Relaxed point defects in Ta4W5Re3C8N4 (Imm2)

Each is one defect in a periodic cell, named by the atoms that it adds and removes. Nearby atoms may have rearranged, and its site needn't be the most stable one. Unless it was free, the lattice is the bulk crystal's, which may come from another functional.

One interstitial H atom (C24HN12Re9Ta12W15), relaxed in r2SCAN with the lattice free:
73
Lattice="0 -8.7288 0 5.6742 13.0931 -7.5954 0 0 15.1908" pbc="T T T"
C 4.255 2.908 -3.393
C 4.259 5.818 -3.39
C 4.259 8.727 -3.39
W 2.844 -1.456 -2.57
W 2.843 1.452 -2.571
W 2.843 4.364 -2.571
N 1.425 -4.363 -0.877
N 1.426 -1.456 -0.876
N 1.425 1.451 -0.877
N 4.252 1.459 -0.886
N 4.252 4.358 -0.886
N 4.248 7.273 -0.902
Ta 0.002 -2.909 -0.005
Ta 0.002 -0.003 -0.005
Ta 2.837 -0.001 -0.002
Ta 2.835 2.908 -0.001
Ta 2.837 5.818 -0.002
C 1.417 -2.91 1.706
C 1.417 -0.003 1.706
C 1.415 2.908 1.705
C 4.238 2.908 1.705
C 4.228 5.794 1.715
C 4.228 8.751 1.715
Re 0.002 -7.276 2.531
Re 0.002 -4.365 2.531
Re 0.002 -1.456 2.527
Re 2.841 -1.456 2.536
Re 2.837 1.455 2.536
Re 2.837 4.361 2.536
C 1.42 -4.366 4.205
C 1.423 -1.456 4.203
C 1.42 1.453 4.205
C 4.246 1.455 4.214
C 4.246 4.361 4.214
C 4.247 7.273 4.221
W 0.002 -5.821 5.014
W 0.002 -2.908 5.013
W 0.002 -0.004 5.013
W 2.835 -0.001 5.024
W 2.835 2.908 5.025
W 2.835 5.817 5.024
N 1.426 -2.906 6.71
N 1.426 -0.007 6.71
N 1.431 2.908 6.694
N 4.253 2.908 6.72
N 4.254 5.815 6.718
N 4.254 8.73 6.718
Ta 0.002 -7.326 7.549
Ta 0.002 -4.315 7.549
Ta 0.002 -1.456 7.581
Ta 2.843 -1.456 7.594
Ta 2.841 1.453 7.594
Ta 2.841 4.363 7.594
H 0.002 -5.821 8.477
C 1.45 -4.342 9.311
C 1.441 -1.456 9.3
C 1.45 1.43 9.311
C 4.262 1.455 9.301
C 4.262 4.362 9.301
C 4.264 7.273 9.3
W 0.002 -2.907 10.149
W 0.002 -0.006 10.149
Re 2.841 -0.003 10.132
Re 2.838 2.908 10.132
Re 2.841 5.819 10.132
W 0.002 -5.821 10.2
C 1.432 -2.909 11.809
C 1.432 -0.003 11.809
C 1.431 2.908 11.816
W 0.002 -7.279 12.625
W 0.002 -4.362 12.625
W 0.002 -1.456 12.622
Ta 0.002 -5.821 15.185
